Relaxed structures from a DFT study of the aqueous cleavage of the Si-O bond of Si(OSiH3)F2-OSiH3 (a cluster model of SiO2) by HF with HCl; 3 further explicit waters, its parts already together

They can include metastable forms and fragments. Learned potentials proposed many of the starting structures.

The reactants' complex (1 Cl, 3 F, 14 H, 5 O and 3 Si atoms, singlet), relaxed in B3LYP-D4 in a continuum of water:
26
pbc="F F F"
F 0.245 0.709 1.383
Si -0.545 -0.639 1.706
F -0.607 -0.643 3.307
O 0.301 -1.913 1.262
Si 0.561 -3.241 0.304
O -2.042 -0.56 1.175
Si -3.284 -0.813 0.11
F 0.78 3.645 -0.513
Cl -0.279 -0.482 -1.796
O 2.801 2.26 0.145
O -1.084 2.384 -1.228
O 2.561 0.01 -0.792
H 1.678 -2.972 -0.623
H -0.675 -3.586 -0.429
H 0.928 -4.349 1.217
H -3.407 0.353 -0.789
H -4.513 -0.941 0.928
H -3.059 -2.058 -0.652
H -0.077 3.059 -0.825
H 1.64 -0.149 -1.144
H 2.833 2.189 1.116
H 1.99 2.816 -0.093
H -1.766 2.353 -0.537
H -0.827 1.431 -1.407
H 2.685 1.25 -0.28
H 3.161 -0.115 -1.545

The products' complex (1 Cl, 3 F, 14 H, 5 O and 3 Si atoms, singlet), relaxed in B3LYP-D4 in a continuum of water:
26
pbc="F F F"
F 1.005 -1.619 0.465
Si -0.203 -1.461 1.475
F -0.007 -2.615 2.551
O -1.614 -1.563 0.797
Si -3.024 -1.797 -0.045
O -0.477 1.084 -0.467
Si -1.679 2.084 0.099
F 0.005 -0.105 2.271
Cl -0.707 -0.844 -2.739
O 2.348 -0.535 -2.277
O 3.037 0.513 1.8
O 2.088 1.262 -0.488
H -4.07 -2.103 0.958
H -2.85 -2.935 -0.968
H -3.362 -0.556 -0.765
H -2.529 1.382 1.088
H -0.994 3.223 0.751
H -2.521 2.555 -1.026
H 2.284 0.542 -1.203
H -0.635 0.457 -1.237
H 2.763 -0.212 -3.093
H 1.395 -0.689 -2.509
H 2.385 0.678 2.501
H 3.821 1.022 2.062
H 2.471 0.964 0.409
H 1.073 1.27 -0.409

An intermediate (1 Cl, 3 F, 14 H, 5 O and 3 Si atoms, singlet), relaxed in B3LYP-D4 in a continuum of water:
26
pbc="F F F"
F -1.362 1.083 -0.497
Si -0.244 0.424 -1.567
F -1.007 1.172 -2.804
O -0.686 -1.125 -1.087
Si -0.27 -2.61 -1.744
O 1.006 1.186 -0.742
Si 2.622 1.351 -1.154
F 0.863 -0.222 -2.697
Cl 1.179 -1.279 2.774
O -2.083 1.174 2.172
O 0.505 1.458 1.817
O -1.469 -1.263 1.413
H 1.178 -2.87 -1.593
H -0.669 -2.673 -3.167
H -1.038 -3.602 -0.958
H 3.305 0.04 -1.16
H 2.75 2.016 -2.469
H 3.2 2.209 -0.095
H -0.495 1.481 1.971
H -0.576 -1.366 1.897
H -2.624 1.658 1.525
H -2.484 1.335 3.043
H 0.663 1.429 0.814
H 0.817 0.556 2.181
H -1.247 -1.196 0.423
H -1.833 -0.364 1.704

An intermediate (1 Cl, 3 F, 14 H, 5 O and 3 Si atoms, singlet), relaxed in B3LYP-D4 in a continuum of water:
26
pbc="F F F"
F -1.309 0.315 -0.238
Si -0.234 -0.841 0.149
F -1.044 -1.215 1.551
O -0.329 -2.334 -0.497
Si -0.96 -3.831 -0.154
O 0.689 -0.374 -1.408
Si 1.042 -1.411 -2.721
F 1.076 -0.341 0.971
Cl 1.634 2.368 -1.642
O -2.064 2.864 0.747
O 0.433 3.381 0.909
O 1.38 1.865 2.735
H -0.343 -4.365 1.082
H -0.631 -4.696 -1.307
H -2.428 -3.73 0.011
H 1.767 -0.532 -3.662
H 1.906 -2.513 -2.261
H -0.217 -1.894 -3.317
H -2.514 2.911 1.606
H 0.84 3.052 0.044
H 1.02 0.6 -1.483
H -2.077 1.921 0.499
H -0.582 3.2 0.86
H 0.812 2.793 1.668
H 0.81 1.831 3.52
H 1.324 0.976 2.339
